Relaxed structures from a DFT study of the gas-phase protolysis TaBr5 + N2H4 → Ta(NH2NH)Br4 + HBr

They can include metastable forms and fragments. Learned potentials proposed many of the starting structures.

A free molecule (4 Br, 3 H, 2 N and 1 Ta atoms, singlet), relaxed in ωB97X-D3(BJ):
10
pbc="F F F"
Ta 0.317 0.597 0.571
Br 0.7 2.636 -0.756
Br 1.167 1.897 2.523
Br -1.891 0.491 1.659
Br 2.281 -0.879 0.76
N -0.268 -0.049 -1.169
H -0.46 -0.005 -2.159
N -0.498 -1.219 -0.451
H -1.473 -1.472 -0.319
H 0.124 -1.995 -0.658

The reactants' complex (5 Br, 4 H, 2 N and 1 Ta atoms, singlet), relaxed in ωB97X-D3(BJ):
12
pbc="F F F"
Ta 1.028 -0.416 0.698
Br 0.899 2.043 1.022
Br 0.554 -2.777 0.106
Br -0.367 -0.711 2.729
Br 3.177 -0.747 1.73
Br 1.847 -0.057 -1.617
N -1.33 0.961 -1.272
H -0.656 0.802 -2.018
H -1.025 1.83 -0.838
N -1.06 -0.066 -0.292
H -1.723 0.084 0.466
H -1.346 -0.947 -0.714

An intermediate (5 Br, 4 H, 2 N and 1 Ta atoms, singlet), relaxed in ωB97X-D3(BJ):
12
pbc="F F F"
Ta 0.794 0.737 0.808
Br -3.085 -0.604 -0.995
Br 1.759 2.847 0.138
Br 1.361 0.078 3.06
Br 2.746 -0.537 -0.135
Br -1.384 1.608 1.337
N -0.27 -0.989 0.02
H -1.325 -1.132 0.078
H 0.224 -1.851 -0.191
N -0.128 -0.006 -1.018
H 0.443 -0.335 -1.79
H -1.135 0.185 -1.312
